Relaxed structures from a DFT study of interstitial H in amorphous InGaZnO4

They can include metastable forms and reference structures, such as a clean host or a free molecule. Learned potentials proposed many of the starting structures, and made any amorphous part.

A periodic cell (Ga24HIn24O96Zn24, charge +1), relaxed in r2SCAN:
169
Lattice="12.8387 0 0 0 12.8387 0 0 0 12.8387" pbc="T T T"
O 2.442 6.076 0.136
O 12.63 9.352 0.128
In 12.684 12.585 0.151
In 6.582 12.227 0.34
O 6.687 3.768 0.441
O 9.822 6.552 0.474
O 9.932 9.707 0.539
O 7.106 9.987 0.533
Zn 3.102 10.559 0.462
Zn 11.38 2.752 0.576
In 8.494 8.211 0.638
In 0.833 7.659 0.666
In 1.63 2.368 0.823
Ga 5.223 2.76 0.86
Zn 9.416 11.564 0.864
O 2.763 8.557 0.984
O 5.459 0.987 1.113
O 4.984 6.175 1.097
O 1.54 11.639 1.287
O 4.797 11.179 1.403
Zn 8.402 3.574 1.472
O 12.617 1.524 1.57
Ga 3.42 5.222 1.59
O 11.232 11.91 1.552
Zn 11.61 9.971 1.702
Zn 10.97 5.912 1.871
O 7.979 12.291 1.954
O 1.914 4.033 2.096
O 10.505 4.01 2.063
O 12.748 6.679 2.308
Zn 4.247 12.801 2.251
O 2.657 1.207 2.373
O 4.578 3.659 2.435
In 6.24 9.935 2.467
O 7.703 8.198 2.598
Zn 6.085 6.733 2.689
O 7.621 5.25 2.815
Ga 3.131 8.147 2.815
O 7.568 2.37 2.872
Ga 1.721 12.443 2.92
Zn 11.699 0.384 2.971
O 2.829 6.32 3.047
Ga 8.295 0.732 3.235
O 4.912 8.425 3.151
O 1.725 9.085 3.505
O 11.288 9.284 3.498
O 10.132 1.368 3.603
In 2.983 2.828 3.64
In 0.785 5.218 3.597
Zn 9.322 8.534 3.637
Ga 10.648 3.164 3.692
In 6.28 3.803 3.688
O 10.176 6.624 3.664
Zn 0.054 8.193 3.799
O 3.217 11.918 3.954
O 0.363 12.728 4.059
Ga 8.711 5.61 4.233
O 12.333 3.632 4.288
O 5.382 5.714 4.337
H 10.962 6.614 4.283
O 6.129 10.554 4.42
O 9.361 3.963 4.796
O 2.322 4.389 4.828
O 8.204 12.665 4.822
O 4.372 1.98 4.909
Ga 3.587 5.778 4.941
Zn 2.268 10.298 4.893
O 12.577 6.652 4.971
Zn 5.096 8.982 5.138
O 9.065 9.423 5.262
Zn 4.16 0.055 5.386
O 3.383 7.514 5.436
In 11.01 10.047 5.548
Zn 9.77 0.643 5.734
Ga 7.072 11.477 5.682
O 10.996 12.073 5.738
O 6.694 3.769 5.757
O 8.198 6.353 5.81
O 0.598 10.336 5.962
O 3.715 10.039 6.217
In 0.137 12.398 6.182
In 12.517 3.229 6.341
Ga 8.429 3.291 6.269
In 6.162 6.071 6.42
O 5.828 12.757 6.413
O 10.677 2.352 6.5
O 6.128 8.155 6.541
In 4.788 3.052 6.641
O 0.667 1.488 6.704
O 4.206 5.071 6.702
Zn 8.033 8.709 6.697
Ga 12.683 6.552 6.784
O 2.762 12.678 6.908
O 8.399 1.545 6.99
O 0.692 4.848 7.082
O 11.475 8.895 7.215
In 3.096 8.185 7.327
O 7.417 10.585 7.286
Zn 9.297 6.04 7.426
O 0.996 7.724 7.63
Ga 6.814 0.852 7.67
O 11.206 5.921 7.733
Ga 3.318 11.126 7.665
O 3.073 2.733 7.814
Ga 2.05 1.251 7.874
O 8.702 4.206 7.863
Ga 0.269 9.714 7.857
O 5.99 2.426 8.186
O 12.542 11.511 8.2
In 2.366 4.618 8.29
O 8.852 7.732 8.283
Zn 5.998 9.727 8.292
In 9.989 2.259 8.477
O 2.15 9.898 8.46
O 6.224 5.916 8.601
O 2.973 6.499 8.821
O 4.584 8.505 8.888
Zn 10.523 8.723 8.907
O 4.566 11.18 8.983
O 11.94 3.142 9.077
Ga 11.757 4.983 9.222
O 7.123 0.076 9.281
In 6.986 3.927 9.328
Ga 4.746 6.712 9.377
O 10.278 0.433 9.471
O 1.367 0.75 9.498
Ga 1.112 7.524 9.58
Ga 11.397 11.818 9.572
O 0.547 5.745 9.716
O 12.672 8.923 9.696
O 10.044 10.499 9.797
Zn 5.349 12.644 10.031
O 8.683 2.677 10.093
O 7.14 9.38 10.064
In 8.123 11.302 10.063
In 8.035 7.384 10.169
Zn 3.551 9.801 10.182
O 2.237 3.654 10.307
O 3.988 1.024 10.629
In 0.189 2.14 10.646
O 10.622 5.188 10.639
O 5.365 3.86 10.681
O 7.765 5.352 10.82
Ga 2.441 0.036 10.879
Ga 3.86 2.887 10.918
O 10.053 8.02 10.866
O 2.043 8.154 11.082
O 4.59 6.509 11.17
Zn 0.766 9.936 11.219
O 2.446 11.1 11.341
O 12.159 11.38 11.256
In 9.501 1.206 11.383
Zn 9.174 4.145 11.393
O 6.11 11.423 11.352
In 1.234 5.076 11.619
Zn 10.893 9.742 11.643
Ga 10.849 6.628 11.768
Ga 6.222 9.48 11.763
O 11.529 1.257 11.85
O 4.423 9.226 11.903
O 8.603 12.31 12.011
O 1.436 0.942 12.115
O 7.044 7.626 12.082
In 6.082 5.456 12.189
Ga 3.529 7.593 12.249
O 12.574 6.443 12.263
O 0.22 3.455 12.366
O 9.467 2.848 12.792
O 3.601 3.088 12.789

A periodic cell (Ga24HIn24O96Zn24, charge +1), relaxed in HSE06:
169
Lattice="12.8387 0 0 0 12.8387 0 0 0 12.8387" pbc="T T T"
O 2.451 6.076 0.109
O 12.635 9.335 0.137
In 12.687 12.595 0.16
O 6.68 3.767 0.44
In 6.575 12.23 0.367
O 9.85 6.598 0.479
O 9.924 9.73 0.541
Zn 3.085 10.562 0.469
Zn 11.388 2.763 0.576
In 8.502 8.232 0.647
O 7.096 10.001 0.552
In 0.834 7.646 0.671
In 1.633 2.369 0.819
Ga 5.224 2.753 0.863
Zn 9.422 11.592 0.861
O 2.754 8.545 0.971
O 5.458 0.983 1.125
O 4.994 6.147 1.083
O 1.531 11.658 1.3
O 4.788 11.178 1.409
Zn 8.398 3.554 1.457
O 11.242 11.916 1.548
O 12.626 1.533 1.567
Ga 3.42 5.226 1.575
Zn 11.606 9.978 1.704
Zn 10.956 5.909 1.883
O 7.991 12.326 1.942
O 1.928 4.034 2.078
O 10.508 4.004 2.073
O 12.754 6.665 2.304
Zn 4.237 12.799 2.261
O 2.649 1.221 2.378
O 4.591 3.648 2.438
In 6.215 9.916 2.46
O 7.707 8.2 2.586
Zn 6.084 6.722 2.681
O 7.632 5.251 2.834
Ga 3.124 8.139 2.804
O 7.572 2.374 2.874
Ga 1.71 12.468 2.929
Zn 11.701 0.392 2.965
O 2.83 6.317 3.027
O 4.903 8.415 3.139
Ga 8.296 0.739 3.242
O 1.729 9.072 3.508
O 11.296 9.277 3.508
O 10.132 1.37 3.608
In 2.999 2.837 3.628
In 0.787 5.205 3.578
Zn 9.322 8.513 3.644
Ga 10.644 3.162 3.7
In 6.289 3.812 3.674
O 10.182 6.604 3.686
Zn 0.057 8.177 3.81
O 3.202 11.935 3.956
O 0.354 12.739 4.068
O 12.332 3.631 4.283
Ga 8.719 5.589 4.254
O 5.375 5.704 4.323
H 10.969 6.594 4.294
O 6.128 10.543 4.399
O 9.364 3.942 4.816
O 2.314 4.391 4.796
O 8.197 12.661 4.816
O 4.336 1.982 4.926
Ga 3.584 5.772 4.929
Zn 2.262 10.301 4.891
O 12.593 6.623 4.972
Zn 5.093 8.974 5.138
O 9.076 9.379 5.273
Zn 4.137 0.069 5.41
O 3.368 7.498 5.437
In 10.989 10.046 5.546
Zn 9.77 0.639 5.733
O 6.68 3.755 5.734
Ga 7.049 11.478 5.664
O 10.986 12.058 5.744
O 8.193 6.313 5.827
O 0.605 10.362 5.975
O 3.708 10.026 6.218
In 0.111 12.398 6.187
In 12.542 3.193 6.312
Ga 8.398 3.296 6.277
In 6.15 6.048 6.402
O 5.838 12.771 6.4
O 10.719 2.322 6.522
O 6.122 8.11 6.508
In 4.783 3.046 6.639
O 0.692 1.466 6.697
O 4.197 5.047 6.669
Zn 8.004 8.694 6.694
Ga 12.714 6.496 6.78
O 8.41 1.552 6.985
O 2.796 12.675 6.953
O 0.695 4.796 7.099
O 11.464 8.958 7.231
O 7.378 10.56 7.244
In 3.087 8.17 7.32
Zn 9.301 6.04 7.444
O 0.984 7.706 7.623
Ga 6.826 0.851 7.661
O 11.22 5.917 7.729
Ga 3.315 11.101 7.67
O 3.079 2.727 7.821
Ga 2.059 1.245 7.886
O 8.703 4.197 7.863
Ga 0.261 9.736 7.86
O 6.01 2.432 8.161
O 12.545 11.534 8.218
In 2.379 4.604 8.291
O 8.841 7.727 8.309
Zn 5.992 9.75 8.32
O 2.143 9.876 8.449
In 9.996 2.272 8.472
O 6.182 5.856 8.561
O 2.983 6.481 8.792
O 4.586 8.488 8.861
Zn 10.5 8.76 8.902
O 4.55 11.159 8.999
O 11.919 3.152 9.129
Ga 11.762 4.992 9.227
O 7.109 0.045 9.257
In 6.978 3.93 9.32
Ga 4.749 6.701 9.354
O 10.304 0.469 9.488
O 1.365 0.779 9.514
Ga 1.098 7.535 9.564
Ga 11.392 11.833 9.582
O 0.547 5.757 9.719
O 12.677 8.937 9.695
O 10.026 10.534 9.81
Zn 5.341 12.627 10.037
O 8.682 2.686 10.082
O 7.147 9.404 10.083
In 8.116 11.326 10.121
In 8.064 7.418 10.206
Zn 3.532 9.773 10.183
O 2.27 3.683 10.307
O 3.981 1.02 10.63
O 10.617 5.235 10.63
In 0.167 2.132 10.659
O 5.382 3.839 10.691
O 7.747 5.379 10.804
Ga 2.432 0.044 10.886
Ga 3.866 2.883 10.922
O 10.069 8.044 10.876
O 2.068 8.162 11.04
O 4.617 6.522 11.152
Zn 0.76 9.94 11.222
O 2.438 11.108 11.343
O 12.154 11.39 11.269
In 9.511 1.238 11.381
Zn 9.174 4.17 11.354
O 6.128 11.44 11.378
In 1.241 5.076 11.604
Zn 10.893 9.763 11.651
Ga 10.869 6.653 11.772
Ga 6.224 9.488 11.778
O 11.527 1.259 11.871
O 4.43 9.22 11.9
O 8.607 12.356 12.013
O 1.428 0.944 12.121
O 7.07 7.653 12.092
In 6.074 5.438 12.171
Ga 3.527 7.591 12.222
O 12.594 6.446 12.254
O 0.24 3.457 12.353
O 9.48 2.883 12.768
O 3.608 3.071 12.789

A periodic cell (Ga24HIn24O96Zn24, charge -1), relaxed in r2SCAN:
169
Lattice="12.8387 0 0 0 12.8387 0 0 0 12.8387" pbc="T T T"
O 12.622 9.38 0.139
O 2.414 6.125 0.173
In 12.643 12.642 0.222
In 6.555 12.252 0.345
O 6.626 3.777 0.417
O 9.807 6.552 0.454
O 9.906 9.709 0.519
O 7.099 10.019 0.526
Zn 3.071 10.61 0.511
Zn 11.346 2.755 0.628
In 8.473 8.202 0.645
In 0.802 7.684 0.729
In 1.592 2.404 0.875
Ga 5.174 2.78 0.888
Zn 9.378 11.563 0.874
O 2.729 8.608 1.013
O 5.429 1.005 1.128
O 4.969 6.207 1.112
O 1.522 11.69 1.342
O 4.789 11.204 1.415
Zn 8.348 3.63 1.472
O 12.598 1.518 1.609
Ga 3.401 5.269 1.637
O 11.188 11.9 1.592
Zn 11.574 9.963 1.7
Zn 10.892 5.979 1.965
O 7.937 12.286 1.98
O 10.503 4.017 2.061
O 1.891 4.07 2.151
O 12.752 6.651 2.327
Zn 4.265 12.816 2.314
O 2.691 1.271 2.375
O 4.532 3.694 2.455
In 6.235 9.96 2.478
O 7.615 8.209 2.578
Zn 6.081 6.779 2.698
O 7.49 2.375 2.839
O 7.616 5.196 2.796
Ga 3.09 8.207 2.866
Ga 1.722 12.55 2.949
O 2.829 6.371 3.081
Zn 11.603 0.162 3.179
Ga 8.255 0.769 3.223
O 4.872 8.49 3.167
O 11.32 9.241 3.459
O 10.079 1.385 3.572
O 10.097 6.643 3.59
O 1.687 9.132 3.565
In 2.943 2.853 3.704
Ga 10.647 3.155 3.665
In 6.242 3.84 3.685
In 0.753 5.2 3.671
Zn 9.298 8.373 3.706
Zn 0.014 8.121 3.807
O 3.24 11.997 3.971
O 0.449 0.129 4.115
Ga 8.778 5.59 4.187
O 5.394 5.785 4.328
O 12.3 3.598 4.351
O 6.088 10.603 4.435
O 9.362 3.902 4.839
O 8.148 12.715 4.825
O 4.374 2.044 4.945
O 2.352 4.436 4.889
Zn 2.202 10.412 4.921
Ga 3.606 5.838 4.957
O 0.088 6.673 5.06
O 11.022 12.008 5.079
Zn 5.052 9.021 5.16
O 9.047 9.46 5.213
Zn 4.185 0.127 5.427
In 11.038 10.023 5.441
O 3.429 7.573 5.472
Zn 9.764 0.537 5.65
O 6.62 3.802 5.735
Ga 7.041 11.513 5.694
O 8.196 6.337 5.765
O 0.594 10.576 6.02
O 3.67 10.09 6.242
In 12.734 12.643 6.207
Ga 8.32 3.445 6.315
O 5.893 0.014 6.427
In 12.377 3.134 6.414
In 6.192 6.143 6.446
O 0.958 1.641 6.55
O 6.147 8.232 6.557
O 11.177 1.326 6.726
In 4.767 3.119 6.683
O 4.268 5.151 6.714
Zn 8.052 8.792 6.689
Ga 12.749 6.532 6.833
O 8.51 1.694 6.963
O 2.987 12.808 7.028
H 10.768 3.777 7.086
O 0.59 4.796 7.238
O 11.465 9.064 7.211
O 7.422 10.643 7.295
Zn 9.355 6.136 7.368
In 3.044 8.239 7.351
Ga 6.907 0.947 7.658
O 0.975 7.798 7.689
Ga 3.317 11.178 7.698
O 8.515 4.428 7.849
Ga 0.243 9.877 7.846
Ga 2.123 1.331 7.9
O 11.235 6.203 7.878
O 3.177 2.812 8.007
O 6.06 2.498 8.168
O 12.412 11.641 8.192
O 8.842 7.808 8.254
Zn 5.993 9.747 8.296
In 10.132 2.158 8.411
In 2.305 4.644 8.383
O 2.097 10.012 8.492
O 6.257 6.076 8.683
O 2.976 6.518 8.802
O 4.534 8.559 8.899
Zn 10.537 8.718 8.899
O 4.579 11.187 9.013
O 11.987 3.12 9.173
Ga 11.797 4.98 9.161
O 7.137 0.13 9.266
In 7.001 4.002 9.344
Ga 4.71 6.77 9.4
O 10.156 0.381 9.539
O 1.387 0.794 9.502
Ga 1.024 7.605 9.619
Ga 11.353 11.838 9.646
O 12.616 9.023 9.723
O 0.559 5.797 9.753
O 10.027 10.494 9.858
O 8.773 2.737 9.996
Zn 5.353 12.685 9.998
In 7.983 7.393 10.115
O 7.125 9.42 10.055
In 8.125 11.355 10.085
Zn 3.533 9.839 10.212
O 2.186 3.676 10.388
O 5.328 3.924 10.646
O 10.69 5.176 10.629
O 3.999 1.058 10.659
In 0.213 2.173 10.721
O 10.02 8.001 10.839
Ga 2.439 0.08 10.898
Ga 3.843 2.926 10.929
O 7.774 5.371 10.864
O 2.039 8.233 11.066
O 4.54 6.546 11.194
Zn 0.759 9.996 11.267
O 12.156 11.431 11.306
O 6.111 11.466 11.342
In 9.464 1.272 11.386
Zn 9.223 4.17 11.351
O 2.448 11.149 11.382
Zn 10.881 9.717 11.633
In 1.185 5.121 11.67
Ga 10.829 6.626 11.753
Ga 6.218 9.508 11.76
O 11.498 1.294 11.875
O 4.418 9.259 11.929
O 8.575 12.371 12.046
O 1.427 0.973 12.143
O 7.022 7.655 12.061
In 6.053 5.49 12.192
O 12.57 6.547 12.235
Ga 3.497 7.642 12.277
O 0.193 3.501 12.442
O 9.416 2.893 12.793
O 3.572 3.117 12.799

A periodic cell (Ga24HIn24O96Zn24, charge -1), relaxed in HSE06:
169
Lattice="12.8387 0 0 0 12.8387 0 0 0 12.8387" pbc="T T T"
O 2.426 6.125 0.144
O 12.629 9.361 0.152
In 12.645 12.66 0.24
O 6.624 3.772 0.403
In 6.55 12.252 0.367
O 9.835 6.597 0.463
O 9.897 9.729 0.524
O 7.085 10.03 0.541
Zn 3.05 10.616 0.519
Zn 11.361 2.768 0.633
In 8.481 8.22 0.65
In 0.806 7.67 0.73
In 1.599 2.411 0.871
Ga 5.184 2.772 0.891
Zn 9.383 11.589 0.871
O 2.722 8.598 0.995
O 5.427 0.998 1.132
O 4.983 6.178 1.092
O 4.777 11.203 1.418
O 1.514 11.713 1.356
Zn 8.344 3.617 1.459
O 12.621 1.531 1.604
Ga 3.406 5.275 1.62
O 11.196 11.904 1.595
Zn 11.572 9.966 1.703
Zn 10.89 5.975 1.977
O 7.947 12.314 1.968
O 10.528 4.01 2.072
O 1.911 4.077 2.134
O 12.77 6.635 2.324
Zn 4.249 12.814 2.315
O 2.683 1.288 2.382
O 4.557 3.686 2.456
In 6.212 9.946 2.471
O 7.617 8.211 2.562
Zn 6.086 6.773 2.679
O 7.492 2.375 2.832
O 7.641 5.185 2.797
Ga 3.091 8.205 2.848
Ga 1.704 12.583 2.958
O 2.845 6.374 3.059
Zn 11.577 0.127 3.209
Ga 8.255 0.777 3.226
O 4.867 8.485 3.153
O 11.342 9.238 3.471
O 10.078 1.382 3.577
O 10.096 6.633 3.599
O 1.698 9.122 3.565
In 2.973 2.871 3.686
Ga 10.659 3.146 3.672
In 6.264 3.852 3.672
In 0.762 5.188 3.668
Zn 9.287 8.355 3.71
Zn 0.028 8.103 3.811
O 3.217 12.018 3.974
O 0.424 0.114 4.126
Ga 8.793 5.566 4.195
O 5.41 5.784 4.304
O 12.306 3.597 4.364
O 6.088 10.592 4.415
O 9.377 3.886 4.848
O 8.134 12.715 4.819
O 2.366 4.446 4.852
Ga 3.624 5.839 4.937
Zn 2.191 10.415 4.92
O 4.334 2.045 4.968
O 0.1 6.649 5.06
O 11.007 11.993 5.109
Zn 5.046 9.014 5.16
O 9.069 9.42 5.227
Zn 4.15 0.142 5.45
In 11.032 10.011 5.44
O 3.432 7.564 5.473
Zn 9.747 0.529 5.662
O 6.626 3.765 5.707
Ga 7.009 11.522 5.679
O 8.195 6.292 5.772
O 0.595 10.599 6.037
O 3.657 10.078 6.245
In 12.712 12.64 6.222
Ga 8.315 3.438 6.314
O 5.887 0.027 6.418
In 12.378 3.118 6.414
In 6.193 6.137 6.427
O 6.153 8.207 6.532
O 0.934 1.615 6.582
O 11.165 1.33 6.728
In 4.769 3.125 6.677
O 4.298 5.142 6.662
Zn 8.037 8.794 6.694
Ga 12.771 6.491 6.831
O 8.506 1.69 6.972
H 10.779 3.771 7.109
O 2.989 12.799 7.066
O 0.605 4.763 7.236
O 11.465 9.105 7.224
In 3.034 8.216 7.345
O 7.385 10.632 7.261
Zn 9.35 6.126 7.384
Ga 6.9 0.949 7.656
O 0.972 7.772 7.691
Ga 3.305 11.157 7.702
Ga 2.123 1.331 7.911
O 8.525 4.404 7.852
O 11.247 6.176 7.858
Ga 0.236 9.904 7.852
O 3.168 2.818 7.988
O 6.064 2.507 8.153
O 12.413 11.659 8.218
O 8.84 7.802 8.274
Zn 5.983 9.759 8.308
In 10.13 2.171 8.411
In 2.288 4.625 8.408
O 2.085 9.992 8.484
O 6.241 6.035 8.645
O 3.001 6.479 8.765
O 4.529 8.54 8.87
Zn 10.521 8.757 8.896
O 4.558 11.169 9.024
O 7.12 0.104 9.248
O 11.97 3.132 9.214
Ga 11.788 4.985 9.173
In 6.996 4.011 9.329
Ga 4.719 6.754 9.372
O 1.388 0.82 9.52
O 10.184 0.421 9.558
Ga 0.998 7.615 9.61
O 12.612 9.036 9.727
Ga 11.346 11.854 9.664
O 0.558 5.8 9.751
O 10.004 10.529 9.867
O 8.768 2.741 9.997
Zn 5.342 12.666 10.006
In 8.008 7.422 10.144
O 7.127 9.438 10.066
In 8.11 11.375 10.132
Zn 3.514 9.816 10.207
O 2.207 3.689 10.396
O 5.339 3.91 10.645
O 10.679 5.217 10.629
O 3.992 1.053 10.661
In 0.199 2.167 10.734
O 7.757 5.396 10.848
O 10.032 8.024 10.849
Ga 2.43 0.087 10.908
Ga 3.851 2.92 10.936
O 2.053 8.231 11.027
O 4.568 6.56 11.173
Zn 9.214 4.19 11.324
Zn 0.747 10.003 11.275
O 12.14 11.438 11.327
In 9.476 1.299 11.391
O 2.435 11.155 11.384
O 6.127 11.477 11.364
Zn 10.873 9.74 11.642
In 1.191 5.122 11.659
Ga 10.845 6.651 11.76
Ga 6.218 9.512 11.77
O 11.5 1.298 11.895
O 4.422 9.252 11.915
O 8.577 12.41 12.046
O 1.423 0.979 12.15
O 7.049 7.681 12.066
In 6.043 5.469 12.17
O 12.589 6.553 12.22
Ga 3.493 7.642 12.242
O 0.212 3.506 12.43
O 9.432 2.923 12.778
O 3.586 3.104 12.801

A periodic cell (Ga24HIn24O96Zn24, charge +1), relaxed in r2SCAN:
169
Lattice="12.8387 0 0 0 12.8387 0 0 0 12.8387" pbc="T T T"
O 2.438 6.088 0.105
O 12.63 9.338 0.12
In 12.659 12.61 0.164
In 6.6 12.249 0.349
O 6.677 3.767 0.392
O 9.808 6.547 0.457
Zn 3.065 10.574 0.455
Zn 11.38 2.813 0.591
O 9.931 9.684 0.596
O 7.115 10.018 0.57
In 0.824 7.641 0.683
In 1.619 2.375 0.817
Ga 5.218 2.777 0.847
In 8.491 8.185 0.766
Zn 9.409 11.548 0.903
O 2.741 8.569 0.961
O 5.465 1.006 1.107
O 4.947 6.189 1.062
O 1.512 11.651 1.291
O 4.755 11.215 1.375
Zn 8.378 3.624 1.479
O 12.597 1.541 1.576
Ga 3.398 5.23 1.572
O 11.24 11.884 1.594
Zn 11.637 9.965 1.679
Zn 10.91 6.047 1.979
O 7.984 12.314 1.966
O 1.914 4.039 2.079
O 10.555 4.08 2.092
Zn 4.246 0.002 2.242
O 12.757 6.716 2.342
O 2.647 1.22 2.367
O 4.583 3.679 2.419
In 6.124 9.963 2.45
O 7.422 8.155 2.588
Zn 5.989 6.72 2.664
O 7.633 5.181 2.764
Ga 3.094 8.168 2.792
O 7.57 2.369 2.878
Ga 1.73 12.445 2.922
Zn 11.709 0.386 2.991
O 2.813 6.339 3.028
Ga 8.3 0.743 3.25
O 4.83 8.472 3.183
O 9.953 6.944 3.466
H 10.868 8.38 3.479
O 1.751 9.187 3.48
O 11.443 9.195 3.545
O 10.141 1.374 3.61
In 3.006 2.835 3.629
In 0.78 5.187 3.58
Ga 10.694 3.159 3.674
In 6.287 3.806 3.689
Zn 0.267 8.123 3.946
O 3.241 11.948 3.952
Ga 8.855 5.606 4.081
Zn 8.544 8.223 4.123
O 0.379 12.727 4.066
O 12.385 3.572 4.288
O 5.369 5.722 4.31
O 6.147 10.542 4.429
O 9.438 3.996 4.786
O 2.344 4.378 4.817
O 8.21 12.671 4.837
O 4.428 1.998 4.879
Ga 3.577 5.788 4.942
Zn 2.306 10.341 4.913
O 0.034 6.602 5.027
Zn 5.078 8.979 5.15
Zn 4.177 0.082 5.392
O 3.362 7.52 5.447
O 8.954 9.516 5.357
O 8.244 6.424 5.646
In 10.93 10.026 5.575
Zn 9.779 0.65 5.736
Ga 7.07 11.484 5.689
O 10.989 12.05 5.665
O 6.733 3.818 5.755
O 0.614 10.325 5.967
Ga 8.475 3.324 6.247
O 3.731 10.048 6.243
In 0.122 12.376 6.178
In 12.531 3.202 6.341
In 6.215 6.066 6.366
O 5.839 12.78 6.42
O 10.682 2.344 6.504
O 6.171 8.14 6.49
In 4.816 3.061 6.623
O 0.656 1.455 6.723
O 4.229 5.071 6.684
Ga 12.769 6.473 6.81
Zn 7.992 8.809 6.907
O 2.78 12.682 6.903
O 8.404 1.576 6.987
O 0.719 4.772 7.15
O 11.448 8.933 7.23
Zn 9.326 6.095 7.317
In 3.083 8.19 7.338
O 7.364 10.651 7.354
Ga 6.828 0.873 7.677
O 11.228 5.918 7.697
O 0.986 7.731 7.663
Ga 3.31 11.136 7.683
O 3.104 2.707 7.796
O 8.725 4.264 7.827
Ga 2.057 1.244 7.874
Ga 0.261 9.727 7.855
O 6.008 2.452 8.178
O 12.508 11.522 8.198
In 2.436 4.599 8.29
O 8.873 7.725 8.303
Zn 5.954 9.824 8.389
In 9.984 2.272 8.483
O 2.136 9.914 8.465
O 6.242 5.927 8.554
O 3.001 6.491 8.806
O 4.587 8.525 8.873
Zn 10.553 8.725 8.946
O 4.53 11.21 9.03
O 11.92 3.145 9.092
Ga 11.749 4.991 9.21
O 7.122 0.107 9.297
In 6.997 3.969 9.302
Ga 4.775 6.725 9.345
O 10.26 0.447 9.487
O 1.371 0.753 9.5
Ga 1.084 7.542 9.596
Ga 11.378 11.828 9.587
O 0.534 5.766 9.714
O 12.653 8.948 9.703
O 10.027 10.512 9.816
O 8.682 2.714 10.093
O 7.148 9.39 10.086
In 8.121 11.335 10.101
Zn 5.355 12.671 10.057
In 8.068 7.41 10.212
Zn 3.519 9.781 10.205
O 2.237 3.654 10.295
O 3.986 1.036 10.649
In 0.179 2.142 10.644
O 5.348 3.897 10.64
O 10.614 5.213 10.626
O 7.758 5.379 10.81
Ga 2.438 0.045 10.886
Ga 3.864 2.902 10.913
O 10.081 8.035 10.867
O 2.072 8.192 11.043
O 4.624 6.554 11.144
Zn 0.748 9.954 11.228
O 12.134 11.39 11.278
In 9.492 1.246 11.403
Zn 9.169 4.181 11.402
O 2.429 11.11 11.352
O 6.14 11.436 11.36
In 1.228 5.079 11.598
Zn 10.866 9.749 11.67
Ga 10.854 6.631 11.779
Ga 6.246 9.479 11.801
O 11.518 1.279 11.862
O 4.44 9.239 11.918
O 8.625 12.335 12.041
O 1.421 0.947 12.116
O 7.078 7.649 12.131
In 6.078 5.471 12.173
O 12.588 6.464 12.239
Ga 3.538 7.602 12.239
O 0.218 3.466 12.361
O 9.467 2.896 12.814
O 3.593 3.102 12.78
